Relaxed crystal structures

KBeN (Cmce), relaxed in r2SCAN:
{"group": "Cmce", "cell": {"a": 9.795, "b": 5.757, "c": 5.763}, "sites": [["K", "8d", 0.1805, 0, 0], ["Be", "8f", 0, 0.1295, 0.3703], ["N", "8f", 0, 0.1639, 0.6633]]}

NaBeN (P213), relaxed in r2SCAN:
{"group": "P2_13", "cell": {"a": 4.861}, "sites": [["Na", "4a", 0.1446, 0.1446, 0.1446], ["Be", "4a", 0.8571, 0.8571, 0.8571], ["N", "4a", 0.4149, 0.4149, 0.4149]]}

NaBeN (I41/acd), relaxed in r2SCAN:
{"group": "I4_1/acd", "origin": 2, "cell": {"a": 5.647, "c": 16.235}, "sites": [["Na", "16d", 0, 0.25, 0.2872], ["Be", "16f", 0.1302, 0.3802, 0.125], ["N", "16f", 0.3354, 0.5854, 0.125]]}

NaBeN (Cmce), relaxed in r2SCANh:
{"group": "Cmce", "cell": {"a": 8.103, "b": 5.626, "c": 5.645}, "sites": [["Na", "8d", 0.1752, 0, 0], ["Be", "8f", 0, 0.1298, 0.3696], ["N", "8f", 0, 0.1656, 0.6636]]}
